Relaxed structures from a DFT study of CH3CH2CH2CH3 adsorbed on Ir(111)

They can include metastable forms and reference structures, such as a clean host or a free molecule. Learned potentials proposed many of the starting structures, and made any amorphous part.

A slab (C4H10Ir96), relaxed in rev-vdW-DF2 with the first 64 atoms held:
110
Lattice="10.9144 0 0 -5.4572 9.4522 0 0 0 30" pbc="T T F"
Ir 1.364 0.788 6
Ir 4.093 0.788 6
Ir 6.822 0.788 6
Ir 9.55 0.788 6
Ir 0 3.151 6
Ir 2.729 3.151 6
Ir 5.457 3.151 6
Ir 8.186 3.151 6
Ir -1.364 5.514 6
Ir 1.364 5.514 6
Ir 4.093 5.514 6
Ir 6.822 5.514 6
Ir -2.729 7.877 6
Ir 0 7.877 6
Ir 2.729 7.877 6
Ir 5.457 7.877 6
Ir 0 0 8.228
Ir 2.729 0 8.228
Ir 5.457 0 8.228
Ir 8.186 0 8.228
Ir -1.364 2.363 8.228
Ir 1.364 2.363 8.228
Ir 4.093 2.363 8.228
Ir 6.822 2.363 8.228
Ir -2.729 4.726 8.228
Ir 0 4.726 8.228
Ir 2.729 4.726 8.228
Ir 5.457 4.726 8.228
Ir -4.093 7.089 8.228
Ir -1.364 7.089 8.228
Ir 1.364 7.089 8.228
Ir 4.093 7.089 8.228
Ir 0 1.575 10.456
Ir 2.729 1.575 10.456
Ir 5.457 1.575 10.456
Ir 8.186 1.575 10.456
Ir -1.364 3.938 10.456
Ir 1.364 3.938 10.456
Ir 4.093 3.938 10.456
Ir 6.822 3.938 10.456
Ir -2.729 6.301 10.456
Ir 0 6.301 10.456
Ir 2.729 6.301 10.456
Ir 5.457 6.301 10.456
Ir -4.093 8.665 10.456
Ir -1.364 8.665 10.456
Ir 1.364 8.665 10.456
Ir 4.093 8.665 10.456
Ir 1.364 0.788 12.684
Ir 4.093 0.788 12.684
Ir 6.822 0.788 12.684
Ir 9.55 0.788 12.684
Ir 0 3.151 12.684
Ir 2.729 3.151 12.684
Ir 5.457 3.151 12.684
Ir 8.186 3.151 12.684
Ir -1.364 5.514 12.684
Ir 1.364 5.514 12.684
Ir 4.093 5.514 12.684
Ir 6.822 5.514 12.684
Ir -2.729 7.877 12.684
Ir 0 7.877 12.684
Ir 2.729 7.877 12.684
Ir 5.457 7.877 12.684
Ir -1.361 2.362 14.905
Ir 1.369 2.361 14.902
Ir 4.096 2.361 14.902
Ir 6.826 2.36 14.905
Ir -2.725 4.723 14.907
Ir 0.004 4.724 14.902
Ir 2.732 4.724 14.901
Ir 5.462 4.723 14.903
Ir -4.089 7.087 14.902
Ir -1.36 7.087 14.902
Ir 1.369 7.086 14.9
Ir 4.096 7.087 14.899
Ir -2.725 9.45 14.903
Ir 0.004 9.45 14.901
Ir 2.732 9.45 14.901
Ir -5.454 9.45 14.901
Ir 0.018 1.565 17.083
Ir 2.741 1.568 17.085
Ir 5.465 1.565 17.083
Ir 8.199 1.561 17.087
Ir -1.344 3.932 17.09
Ir 1.379 3.931 17.085
Ir 4.103 3.93 17.085
Ir 6.829 3.932 17.093
Ir -2.714 6.301 17.086
Ir 0.016 6.296 17.084
Ir 2.742 6.295 17.084
Ir 5.466 6.297 17.082
Ir -4.081 8.659 17.084
Ir -1.351 8.659 17.085
Ir 1.376 8.655 17.084
Ir 4.107 8.655 17.083
H 6.953 3.977 19.441
H -1.508 3.87 19.545
H 8.154 1.667 19.587
H -2.724 6.176 19.669
C 8.816 3.555 20.444
C 7.467 4.259 20.402
H 6.578 6.256 20.416
H 9.698 1.554 20.464
C 8.711 2.039 20.475
C 7.563 5.773 20.492
H 6.804 3.862 21.192
H -1.512 3.92 21.307
H 8.158 1.689 21.361
H -2.88 6.089 21.436

A slab (C4H10Ir96), relaxed in rev-vdW-DF2 with the first 64 atoms held:
110
Lattice="10.9144 0 0 -5.4572 9.4522 0 0 0 30" pbc="T T F"
Ir 1.364 0.788 6
Ir 4.093 0.788 6
Ir 6.822 0.788 6
Ir 9.55 0.788 6
Ir 0 3.151 6
Ir 2.729 3.151 6
Ir 5.457 3.151 6
Ir 8.186 3.151 6
Ir -1.364 5.514 6
Ir 1.364 5.514 6
Ir 4.093 5.514 6
Ir 6.822 5.514 6
Ir -2.729 7.877 6
Ir 0 7.877 6
Ir 2.729 7.877 6
Ir 5.457 7.877 6
Ir 0 0 8.228
Ir 2.729 0 8.228
Ir 5.457 0 8.228
Ir 8.186 0 8.228
Ir -1.364 2.363 8.228
Ir 1.364 2.363 8.228
Ir 4.093 2.363 8.228
Ir 6.822 2.363 8.228
Ir -2.729 4.726 8.228
Ir 0 4.726 8.228
Ir 2.729 4.726 8.228
Ir 5.457 4.726 8.228
Ir -4.093 7.089 8.228
Ir -1.364 7.089 8.228
Ir 1.364 7.089 8.228
Ir 4.093 7.089 8.228
Ir 0 1.575 10.456
Ir 2.729 1.575 10.456
Ir 5.457 1.575 10.456
Ir 8.186 1.575 10.456
Ir -1.364 3.938 10.456
Ir 1.364 3.938 10.456
Ir 4.093 3.938 10.456
Ir 6.822 3.938 10.456
Ir -2.729 6.301 10.456
Ir 0 6.301 10.456
Ir 2.729 6.301 10.456
Ir 5.457 6.301 10.456
Ir -4.093 8.665 10.456
Ir -1.364 8.665 10.456
Ir 1.364 8.665 10.456
Ir 4.093 8.665 10.456
Ir 1.364 0.788 12.684
Ir 4.093 0.788 12.684
Ir 6.822 0.788 12.684
Ir 9.55 0.788 12.684
Ir 0 3.151 12.684
Ir 2.729 3.151 12.684
Ir 5.457 3.151 12.684
Ir 8.186 3.151 12.684
Ir -1.364 5.514 12.684
Ir 1.364 5.514 12.684
Ir 4.093 5.514 12.684
Ir 6.822 5.514 12.684
Ir -2.729 7.877 12.684
Ir 0 7.877 12.684
Ir 2.729 7.877 12.684
Ir 5.457 7.877 12.684
Ir -1.36 2.36 14.902
Ir 1.368 2.361 14.904
Ir 4.097 2.362 14.903
Ir 6.825 2.361 14.903
Ir -2.725 4.724 14.9
Ir 0.005 4.723 14.905
Ir 2.732 4.724 14.907
Ir 5.461 4.724 14.903
Ir -4.089 7.087 14.899
Ir -1.361 7.087 14.901
Ir 1.368 7.087 14.904
Ir 4.097 7.087 14.902
Ir -5.453 9.45 14.901
Ir -2.725 9.45 14.9
Ir 0.004 9.45 14.901
Ir 2.733 9.45 14.902
Ir 0.011 1.566 17.085
Ir 2.742 1.563 17.084
Ir 5.471 1.566 17.085
Ir 8.199 1.568 17.086
Ir -1.357 3.928 17.082
Ir 1.375 3.925 17.094
Ir 4.112 3.927 17.088
Ir 6.837 3.931 17.084
Ir -2.718 6.294 17.083
Ir 0.008 6.298 17.085
Ir 2.744 6.3 17.089
Ir 5.474 6.297 17.082
Ir -4.08 8.656 17.084
Ir -1.352 8.658 17.084
Ir 1.377 8.661 17.084
Ir 4.107 8.658 17.085
H 1.395 4.051 19.436
H 4.004 3.938 19.593
H 2.716 6.12 19.566
H 0.106 6.221 19.695
C 1.407 4.626 20.404
H -0.768 4.848 20.413
C 3.952 4.598 20.487
H 4.864 5.213 20.487
C 2.689 5.444 20.458
C 0.141 5.462 20.503
H 1.42 3.845 21.186
H 2.662 6.124 21.328
H 3.974 3.937 21.367
H 0.099 6.01 21.458

A slab (C4H10Ir96), relaxed in rev-vdW-DF2 with the first 64 atoms held:
110
Lattice="10.9144 0 0 -5.4572 9.4522 0 0 0 30" pbc="T T F"
Ir 1.364 0.788 6
Ir 4.093 0.788 6
Ir 6.822 0.788 6
Ir 9.55 0.788 6
Ir 0 3.151 6
Ir 2.729 3.151 6
Ir 5.457 3.151 6
Ir 8.186 3.151 6
Ir -1.364 5.514 6
Ir 1.364 5.514 6
Ir 4.093 5.514 6
Ir 6.822 5.514 6
Ir -2.729 7.877 6
Ir 0 7.877 6
Ir 2.729 7.877 6
Ir 5.457 7.877 6
Ir 0 0 8.228
Ir 2.729 0 8.228
Ir 5.457 0 8.228
Ir 8.186 0 8.228
Ir -1.364 2.363 8.228
Ir 1.364 2.363 8.228
Ir 4.093 2.363 8.228
Ir 6.822 2.363 8.228
Ir -2.729 4.726 8.228
Ir 0 4.726 8.228
Ir 2.729 4.726 8.228
Ir 5.457 4.726 8.228
Ir -4.093 7.089 8.228
Ir -1.364 7.089 8.228
Ir 1.364 7.089 8.228
Ir 4.093 7.089 8.228
Ir 0 1.575 10.456
Ir 2.729 1.575 10.456
Ir 5.457 1.575 10.456
Ir 8.186 1.575 10.456
Ir -1.364 3.938 10.456
Ir 1.364 3.938 10.456
Ir 4.093 3.938 10.456
Ir 6.822 3.938 10.456
Ir -2.729 6.301 10.456
Ir 0 6.301 10.456
Ir 2.729 6.301 10.456
Ir 5.457 6.301 10.456
Ir -4.093 8.665 10.456
Ir -1.364 8.665 10.456
Ir 1.364 8.665 10.456
Ir 4.093 8.665 10.456
Ir 1.364 0.788 12.684
Ir 4.093 0.788 12.684
Ir 6.822 0.788 12.684
Ir 9.55 0.788 12.684
Ir 0 3.151 12.684
Ir 2.729 3.151 12.684
Ir 5.457 3.151 12.684
Ir 8.186 3.151 12.684
Ir -1.364 5.514 12.684
Ir 1.364 5.514 12.684
Ir 4.093 5.514 12.684
Ir 6.822 5.514 12.684
Ir -2.729 7.877 12.684
Ir 0 7.877 12.684
Ir 2.729 7.877 12.684
Ir 5.457 7.877 12.684
Ir -1.361 2.361 14.901
Ir 1.367 2.362 14.908
Ir 4.095 2.361 14.904
Ir 6.825 2.36 14.902
Ir -2.725 4.724 14.9
Ir 0.006 4.723 14.908
Ir 2.731 4.722 14.908
Ir 5.463 4.724 14.899
Ir -4.088 7.087 14.9
Ir -1.361 7.087 14.9
Ir 1.369 7.086 14.902
Ir 4.098 7.087 14.9
Ir -5.452 9.449 14.9
Ir 2.732 9.45 14.903
Ir -2.725 9.451 14.903
Ir 0.004 9.451 14.903
Ir 0.005 1.561 17.081
Ir 2.748 1.561 17.091
Ir 5.474 1.568 17.085
Ir 8.199 1.568 17.085
Ir -1.36 3.93 17.083
Ir 1.378 3.934 17.104
Ir 4.117 3.934 17.081
Ir 6.835 3.931 17.084
Ir -2.716 6.295 17.084
Ir 0.01 6.302 17.082
Ir 2.745 6.302 17.083
Ir 5.471 6.294 17.084
Ir -4.082 8.655 17.083
Ir -1.35 8.654 17.083
Ir 1.377 8.657 17.086
Ir 4.106 8.657 17.085
H 1.43 3.881 19.143
H 2.741 1.632 19.488
C 1.37 3.958 20.284
H 2.538 5.788 20.326
H 0.382 2.051 20.355
H 3.519 4.313 20.432
H 0.429 4.504 20.456
C 2.496 1.67 20.575
C 2.567 4.77 20.745
C 1.263 2.533 20.815
H 2.333 0.631 20.894
H 3.392 2.055 21.084
H 2.576 4.856 21.844
H 1.054 2.582 21.9

A slab (C4H10Ir96), relaxed in rev-vdW-DF2 with the first 64 atoms held:
110
Lattice="10.9144 0 0 -5.4572 9.4522 0 0 0 30" pbc="T T F"
Ir 1.364 0.788 6
Ir 4.093 0.788 6
Ir 6.822 0.788 6
Ir 9.55 0.788 6
Ir 0 3.151 6
Ir 2.729 3.151 6
Ir 5.457 3.151 6
Ir 8.186 3.151 6
Ir -1.364 5.514 6
Ir 1.364 5.514 6
Ir 4.093 5.514 6
Ir 6.822 5.514 6
Ir -2.729 7.877 6
Ir 0 7.877 6
Ir 2.729 7.877 6
Ir 5.457 7.877 6
Ir 0 0 8.228
Ir 2.729 0 8.228
Ir 5.457 0 8.228
Ir 8.186 0 8.228
Ir -1.364 2.363 8.228
Ir 1.364 2.363 8.228
Ir 4.093 2.363 8.228
Ir 6.822 2.363 8.228
Ir -2.729 4.726 8.228
Ir 0 4.726 8.228
Ir 2.729 4.726 8.228
Ir 5.457 4.726 8.228
Ir -4.093 7.089 8.228
Ir -1.364 7.089 8.228
Ir 1.364 7.089 8.228
Ir 4.093 7.089 8.228
Ir 0 1.575 10.456
Ir 2.729 1.575 10.456
Ir 5.457 1.575 10.456
Ir 8.186 1.575 10.456
Ir -1.364 3.938 10.456
Ir 1.364 3.938 10.456
Ir 4.093 3.938 10.456
Ir 6.822 3.938 10.456
Ir -2.729 6.301 10.456
Ir 0 6.301 10.456
Ir 2.729 6.301 10.456
Ir 5.457 6.301 10.456
Ir -4.093 8.665 10.456
Ir -1.364 8.665 10.456
Ir 1.364 8.665 10.456
Ir 4.093 8.665 10.456
Ir 1.364 0.788 12.684
Ir 4.093 0.788 12.684
Ir 6.822 0.788 12.684
Ir 9.55 0.788 12.684
Ir 0 3.151 12.684
Ir 2.729 3.151 12.684
Ir 5.457 3.151 12.684
Ir 8.186 3.151 12.684
Ir -1.364 5.514 12.684
Ir 1.364 5.514 12.684
Ir 4.093 5.514 12.684
Ir 6.822 5.514 12.684
Ir -2.729 7.877 12.684
Ir 0 7.877 12.684
Ir 2.729 7.877 12.684
Ir 5.457 7.877 12.684
Ir -1.361 2.361 14.902
Ir 1.369 2.36 14.907
Ir 4.097 2.36 14.903
Ir 6.825 2.361 14.902
Ir -2.725 4.724 14.901
Ir 0.004 4.724 14.902
Ir 2.733 4.724 14.902
Ir 5.462 4.723 14.899
Ir -4.089 7.087 14.901
Ir -1.361 7.087 14.902
Ir 1.368 7.087 14.902
Ir 4.098 7.087 14.9
Ir -2.725 9.45 14.905
Ir 2.732 9.45 14.902
Ir -5.453 9.451 14.905
Ir 0.004 9.45 14.903
Ir 0.006 1.568 17.091
Ir 2.747 1.568 17.092
Ir 5.473 1.568 17.085
Ir 8.197 1.567 17.085
Ir -1.354 3.933 17.084
Ir 1.375 3.938 17.087
Ir 4.11 3.933 17.081
Ir 6.834 3.931 17.084
Ir -2.715 6.292 17.084
Ir 0.013 6.295 17.085
Ir 2.742 6.296 17.084
Ir 5.469 6.292 17.083
Ir -4.08 8.651 17.086
Ir -1.347 8.654 17.084
Ir 1.378 8.657 17.085
Ir 4.101 8.654 17.083
H 0.17 1.502 19.534
H 2.625 1.61 19.476
H -4.039 8.748 19.625
H 1.386 3.813 19.668
C 0.743 1.196 20.448
C 2.094 1.898 20.424
H 2.986 3.893 20.44
C 1.999 3.413 20.503
H 5.312 8.65 20.468
C -4.614 9.132 20.495
H 2.738 1.507 21.232
H 0.141 1.57 21.295
H 1.512 3.735 21.437
H -4.083 8.793 21.399

A slab (C4H10Ir96), relaxed in rev-vdW-DF2 with the first 64 atoms held:
110
Lattice="10.9144 0 0 -5.4572 9.4522 0 0 0 30" pbc="T T F"
Ir 1.364 0.788 6
Ir 4.093 0.788 6
Ir 6.822 0.788 6
Ir 9.55 0.788 6
Ir 0 3.151 6
Ir 2.729 3.151 6
Ir 5.457 3.151 6
Ir 8.186 3.151 6
Ir -1.364 5.514 6
Ir 1.364 5.514 6
Ir 4.093 5.514 6
Ir 6.822 5.514 6
Ir -2.729 7.877 6
Ir 0 7.877 6
Ir 2.729 7.877 6
Ir 5.457 7.877 6
Ir 0 0 8.228
Ir 2.729 0 8.228
Ir 5.457 0 8.228
Ir 8.186 0 8.228
Ir -1.364 2.363 8.228
Ir 1.364 2.363 8.228
Ir 4.093 2.363 8.228
Ir 6.822 2.363 8.228
Ir -2.729 4.726 8.228
Ir 0 4.726 8.228
Ir 2.729 4.726 8.228
Ir 5.457 4.726 8.228
Ir -4.093 7.089 8.228
Ir -1.364 7.089 8.228
Ir 1.364 7.089 8.228
Ir 4.093 7.089 8.228
Ir 0 1.575 10.456
Ir 2.729 1.575 10.456
Ir 5.457 1.575 10.456
Ir 8.186 1.575 10.456
Ir -1.364 3.938 10.456
Ir 1.364 3.938 10.456
Ir 4.093 3.938 10.456
Ir 6.822 3.938 10.456
Ir -2.729 6.301 10.456
Ir 0 6.301 10.456
Ir 2.729 6.301 10.456
Ir 5.457 6.301 10.456
Ir -4.093 8.665 10.456
Ir -1.364 8.665 10.456
Ir 1.364 8.665 10.456
Ir 4.093 8.665 10.456
Ir 1.364 0.788 12.684
Ir 4.093 0.788 12.684
Ir 6.822 0.788 12.684
Ir 9.55 0.788 12.684
Ir 0 3.151 12.684
Ir 2.729 3.151 12.684
Ir 5.457 3.151 12.684
Ir 8.186 3.151 12.684
Ir -1.364 5.514 12.684
Ir 1.364 5.514 12.684
Ir 4.093 5.514 12.684
Ir 6.822 5.514 12.684
Ir -2.729 7.877 12.684
Ir 0 7.877 12.684
Ir 2.729 7.877 12.684
Ir 5.457 7.877 12.684
Ir 2.733 0 14.908
Ir -1.361 2.361 14.901
Ir 1.37 2.36 14.907
Ir 4.096 2.36 14.909
Ir 6.826 2.361 14.9
Ir -2.724 4.724 14.901
Ir 0.002 4.725 14.9
Ir 2.733 4.722 14.903
Ir 5.461 4.723 14.902
Ir -4.088 7.087 14.899
Ir -1.36 7.087 14.9
Ir 1.368 7.087 14.902
Ir 4.096 7.087 14.903
Ir 0.003 9.45 14.902
Ir 2.733 9.449 14.903
Ir -5.453 9.45 14.902
Ir 0.004 1.566 17.083
Ir 2.739 1.566 17.104
Ir 5.482 1.565 17.081
Ir 8.199 1.569 17.084
Ir -1.352 3.931 17.084
Ir 1.37 3.939 17.083
Ir 4.109 3.94 17.089
Ir 6.838 3.931 17.084
Ir -2.716 6.294 17.084
Ir 0.013 6.294 17.084
Ir 2.74 6.297 17.085
Ir 5.471 6.297 17.083
Ir -1.347 8.65 17.083
Ir -4.085 8.651 17.082
Ir 1.377 8.657 17.086
Ir 4.106 8.657 17.086
H 2.806 1.625 19.136
H 4.12 3.854 19.521
H 1.697 3.493 20.232
C 2.66 1.574 20.271
H 1.701 1.044 20.388
H -1.662 9.182 20.427
H 4.788 1.194 20.574
C 3.797 3.852 20.587
C 3.811 0.755 20.828
C 2.538 3.011 20.763
H 3.626 4.901 20.867
H 4.647 3.471 21.172
H 2.253 2.99 21.832
H 3.742 0.69 21.927
